Relaxed structures from a DFT study of gaseous ZrF4(NH3); name: amminetetrafluorozirconium

They can include metastable forms and fragments. An ion may have rearranged or come apart. Learned potentials proposed many of the starting structures.

The neutral form of ZrF4(NH3) (4 F, 3 H, 1 N and 1 Zr atoms, singlet), relaxed in ωB97X-D3(BJ):
9
pbc="F F F"
Zr -0.176 -1.041 0.348
F 1.353 -1.306 -0.788
F -1.852 -0.679 -0.522
F -0.476 -2.836 0.945
F 0.138 -0.164 2.031
N 0.21 1.253 -0.419
H 0.302 1.887 0.368
H -0.56 1.576 -0.995
H 1.061 1.309 -0.97

The cation of ZrF4(NH3) (4 F, 3 H, 1 N and 1 Zr atoms, charge +1, doublet), relaxed in ωB97X-D3(BJ):
9
pbc="F F F"
Zr -0.107 -2.056 0.219
F 0.72 -2.809 -1.288
F -0.001 -0.074 0.02
F -1.928 -2.503 0.3
F 0.79 -2.499 1.807
N 0.132 2.487 -0.265
H 0.701 3.062 0.359
H 0.078 1.43 -0.146
H -0.386 2.963 -1.007

The anion of ZrF4(NH3) (4 F, 3 H, 1 N and 1 Zr atoms, charge -1, doublet), relaxed in ωB97X-D3(BJ):
9
pbc="F F F"
Zr 0.241 -0.987 -0.444
F 0.075 -1.627 1.445
F 0.779 0.136 -2.014
F 0.93 -2.693 -1.18
F -1.722 -0.505 -0.591
N -0.027 1.205 0.603
H -1.025 1.374 0.507
H 0.504 1.902 0.097
H 0.245 1.195 1.577

The neutral form of ZrF3(NH3) (3 F, 3 H, 1 N and 1 Zr atoms, doublet), relaxed in ωB97X-D3(BJ):
8
pbc="F F F"
Zr 1.181 -0.195 0.229
F 2.88 -1.067 -0.06
F 0.346 -0.905 1.835
F 1.226 1.596 -0.526
N -1.141 0.097 -0.321
H -1.491 0.901 0.196
H -1.304 0.28 -1.306
H -1.697 -0.707 -0.047

The cation of ZrF3(NH3) (3 F, 3 H, 1 N and 1 Zr atoms, charge +1, singlet), relaxed in ωB97X-D3(BJ):
8
pbc="F F F"
Zr 1.07 0.017 0.381
F 1.774 -1.575 -0.291
F 0.858 0.073 2.235
F 1.774 1.568 -0.379
N -1.089 -0.016 -0.387
H -1.776 0.123 0.358
H -1.275 0.711 -1.082
H -1.335 -0.902 -0.835

The anion of ZrF3(NH3) (3 F, 3 H, 1 N and 1 Zr atoms, charge -1, singlet), relaxed in ωB97X-D3(BJ):
8
pbc="F F F"
Zr 0.957 0.694 0.138
F 1.162 -0.047 -1.702
F -0.06 0.953 1.834
F 2.562 1.801 0.377
N -0.95 -0.738 -0.119
H -1.612 -0.103 -0.569
H -0.746 -1.517 -0.734
H -1.314 -1.044 0.775
